Relaxed surfaces of PrOs2 (P63/mmc)

Miller indices refer to the conventional cell with roughly a = 5.3 Å, c = 9.2 Å. A slab's termination, or an adsorbate's site, needn't be the most stable one. Unless it was free, the lattice is the bulk crystal's, which may come from another functional.

A (0001) slab (32 Os and 16 Pr atoms), relaxed in r2SCAN+rVV10 with the first 26 atoms held:
48
Lattice="5.3292 0 0 0 9.2305 0 0 0 33.8827" pbc="T T F"
Os 0 0 12.361
Os 2.665 4.615 12.361
Pr 2.665 1.538 12.952
Pr 0 6.154 12.952
Os 0 1.562 14.651
Os 1.312 3.834 14.651
Os 4.017 3.834 14.651
Os 2.665 6.177 14.651
Os 1.352 8.45 14.651
Os 3.977 8.45 14.651
Pr 2.665 1.538 16.35
Pr 0 6.154 16.35
Os 0 0 16.941
Os 2.665 4.615 16.941
Pr 0 3.077 17.532
Pr 2.665 7.692 17.532
Os 1.352 0.781 19.232
Os 3.977 0.781 19.232
Os 2.665 3.054 19.232
Os 1.312 5.396 19.232
Os 4.017 5.396 19.232
Os 0 7.669 19.232
Pr 0 3.077 20.931
Pr 2.665 7.692 20.931
Os 0 0 21.522
Os 2.665 4.615 21.522
Os 0 0.02 8.328
Pr 2.665 7.553 8.278
Pr 0 3.241 8.39
Os 1.437 0.848 10.047
Os 3.892 0.848 10.047
Os 0 7.512 9.995
Os 2.665 3.096 10.109
Os 1.37 5.406 10.065
Os 3.959 5.406 10.065
Pr 0 3.099 11.769
Pr 2.665 7.69 11.763
Pr 2.665 1.516 22.114
Pr 0 6.155 22.12
Os 0 1.519 23.773
Os 1.228 3.767 23.836
Os 4.102 3.767 23.836
Os 1.295 8.44 23.818
Os 4.034 8.44 23.818
Os 2.665 6.334 23.888
Pr 2.665 1.374 25.492
Os 2.665 4.595 25.555
Pr 0 6.293 25.604

A (0001) slab (16 Os and 8 Pr atoms), relaxed in r2SCAN+rVV10 with the first 12 atoms held:
24
Lattice="5.3292 0 0 -2.6646 4.6153 0 0 0 33.2918" pbc="T T F"
Os 0 0 12.361
Pr 2.665 1.538 12.952
Os 0 1.562 14.651
Os -1.312 3.834 14.651
Os 1.312 3.834 14.651
Pr 2.665 1.538 16.35
Os 0 0 16.941
Pr 0 3.077 17.532
Os 1.352 0.781 19.232
Os 3.977 0.781 19.232
Os 2.665 3.054 19.232
Pr 0 3.077 20.931
Os 0 0 8.308
Pr 0 3.077 8.266
Os 1.415 0.817 10.091
Os 3.914 0.817 10.091
Os 2.665 2.981 10.091
Pr 0 3.077 11.767
Os 0 0 21.474
Pr 2.665 1.538 22.114
Os 0 1.546 23.82
Os -1.326 3.842 23.82
Os 1.326 3.842 23.82
Pr 2.665 1.538 25.458

A (10-10) slab (24 Os and 12 Pr atoms), relaxed in r2SCAN+rVV10 with the first 12 atoms held:
36
Lattice="5.3292 0 0 0 9.1613 0 0 0 27.9137" pbc="T T F"
Pr 2.665 5.172 12.418
Os 0 6.871 12.395
Pr 2.665 8.57 12.418
Os 1.352 2.29 13.176
Os 3.977 2.29 13.176
Os 0 0 13.957
Os 0 4.581 13.957
Os 1.352 6.871 14.738
Os 3.977 6.871 14.738
Pr 2.665 0.591 15.495
Os 0 2.29 15.518
Pr 2.665 3.99 15.495
Pr 0 4.968 7.523
Pr 0 8.774 7.523
Os 2.665 6.871 7.977
Os 1.308 2.29 8.71
Os 4.021 2.29 8.71
Os 2.665 4.625 9.057
Os 2.665 9.117 9.057
Os 1.213 6.871 10.028
Os 4.116 6.871 10.028
Pr 0 0.565 10.866
Pr 0 4.015 10.866
Os 2.665 2.29 10.988
Os 2.665 6.871 16.926
Pr 0 5.146 17.048
Pr 0 8.596 17.048
Os 1.213 2.29 17.886
Os 4.116 2.29 17.886
Os 2.665 0.044 18.857
Os 2.665 4.536 18.857
Os 1.308 6.871 19.204
Os 4.021 6.871 19.204
Os 2.665 2.29 19.936
Pr 0 0.387 20.39
Pr 0 4.194 20.39

A (10-12) slab (32 Os and 16 Pr atoms), relaxed in r2SCAN+rVV10 with the first 18 atoms held:
48
Lattice="5.3292 0 0 0 13.0051 0 0 0 28.3197" pbc="T T F"
Pr 0 7.913 11.87
Os 2.665 3.683 12.009
Os 2.665 6.405 12.534
Os 0 12.907 12.534
Os 2.665 9.126 13.06
Pr 0 4.897 13.199
Os 1.352 2.07 13.61
Os 3.977 2.07 13.61
Pr 2.665 12.232 14.037
Pr 0 10.307 14.282
Os 1.312 7.464 14.71
Os 4.017 7.464 14.71
Pr 2.665 4.637 15.121
Os 0 0.407 15.26
Os 0 3.129 15.785
Os 2.665 9.632 15.785
Os 0 5.851 16.311
Pr 2.665 1.621 16.45
Pr 0 4.019 7.711
Os 1.344 1.214 8.435
Os 3.986 1.214 8.435
Pr 2.665 11.426 8.359
Os 0 7.017 9.073
Os 2.665 3.318 9.283
Pr 2.665 8.167 9.53
Os 0 9.753 9.487
Os 0 12.427 9.795
Os 1.399 5.391 10.283
Os 3.93 5.391 10.283
Pr 0 2.592 10.821
Pr 2.665 0.57 11.081
Os 1.402 10.726 11.399
Os 3.927 10.726 11.399
Os 1.263 11.812 16.921
Os 4.067 11.812 16.921
Pr 0 8.964 17.238
Pr 2.665 6.941 17.499
Os 1.265 4.143 18.036
Os 4.064 4.143 18.036
Os 2.665 10.112 18.525
Pr 0 1.366 18.79
Os 2.665 12.786 18.833
Os 0 6.216 19.036
Os 2.665 2.517 19.246
Os 1.321 8.32 19.885
Os 4.008 8.32 19.885
Pr 0 11.113 19.96
Pr 2.665 5.514 20.609

A (10-11) slab (48 Os and 24 Pr atoms), relaxed in r2SCAN+rVV10 with the first 26 atoms held:
72
Lattice="10.5986 0 0 -2.6797 10.3161 0 0 0 27.9253" pbc="T T F"
Os 1.28 3.085 11.902
Os -0.06 8.244 11.902
Pr 6.068 1.576 12.323
Os 9.219 2.395 12.266
Pr 4.729 6.734 12.323
Os 7.879 7.553 12.266
Pr 0.769 0.2 13.01
Pr -0.571 5.358 13.01
Os 3.26 2.202 13.63
Os 2.58 4.82 13.63
Os 1.92 7.361 13.63
Os 1.24 9.978 13.63
Os 5.239 4.114 13.963
Os 3.899 9.272 13.963
Os 8.559 0.867 14.296
Os 7.899 3.408 14.296
Os 7.219 6.026 14.296
Os 6.559 8.566 14.296
Pr 0.451 2.87 14.915
Pr -0.889 8.028 14.915
Pr 5.75 1.494 15.602
Pr 4.41 6.652 15.602
Os 2.6 0.675 15.659
Os 1.26 5.833 15.659
Os 9.199 5.142 16.024
Os 7.859 10.301 16.024
Pr 7.356 4.665 8.015
Pr 6.251 9.918 8.081
Os 4.012 1.049 8.16
Os 1.556 0.409 8.472
Pr 2.191 3.428 8.547
Os -0.269 5.457 8.484
Pr 0.948 8.421 8.533
Os 6.077 0.236 9.426
Os 5.326 2.819 9.463
Os 4.774 5.323 9.615
Os 4.039 8.144 9.628
Os 7.877 2.089 9.783
Os 6.541 7.179 9.756
Os 0.039 1.457 10.061
Os -0.794 3.765 10.062
Os -1.525 6.67 10.091
Os -1.96 9.095 10.064
Pr 1.786 5.981 10.727
Pr 3.189 0.821 10.842
Os 3.922 3.794 11.525
Pr 7.108 4.603 11.486
Os 2.608 8.9 11.534
Pr 5.841 9.783 11.46
Os 6.531 4.486 16.392
Pr 2.031 8.783 16.439
Os 5.217 9.592 16.4
Pr 3.298 3.603 16.466
Pr 8.63 2.249 17.083
Pr 7.353 7.405 17.199
Os 0.065 6.716 17.834
Os 1.181 1.613 17.865
Os 0.5 4.291 17.862
Os -0.666 9.621 17.864
Os 3.942 0.981 18.142
Os 2.598 6.207 18.169
Os 5.099 5.242 18.298
Os 4.365 8.063 18.31
Os 6.492 0.251 18.462
Os 5.741 2.834 18.499
Pr 8.191 4.965 19.392
Os -1.191 7.929 19.441
Pr 6.948 9.958 19.378
Os -0.336 2.661 19.453
Os 7.807 2.021 19.766
Pr 2.888 3.468 19.844
Pr 1.783 8.721 19.91
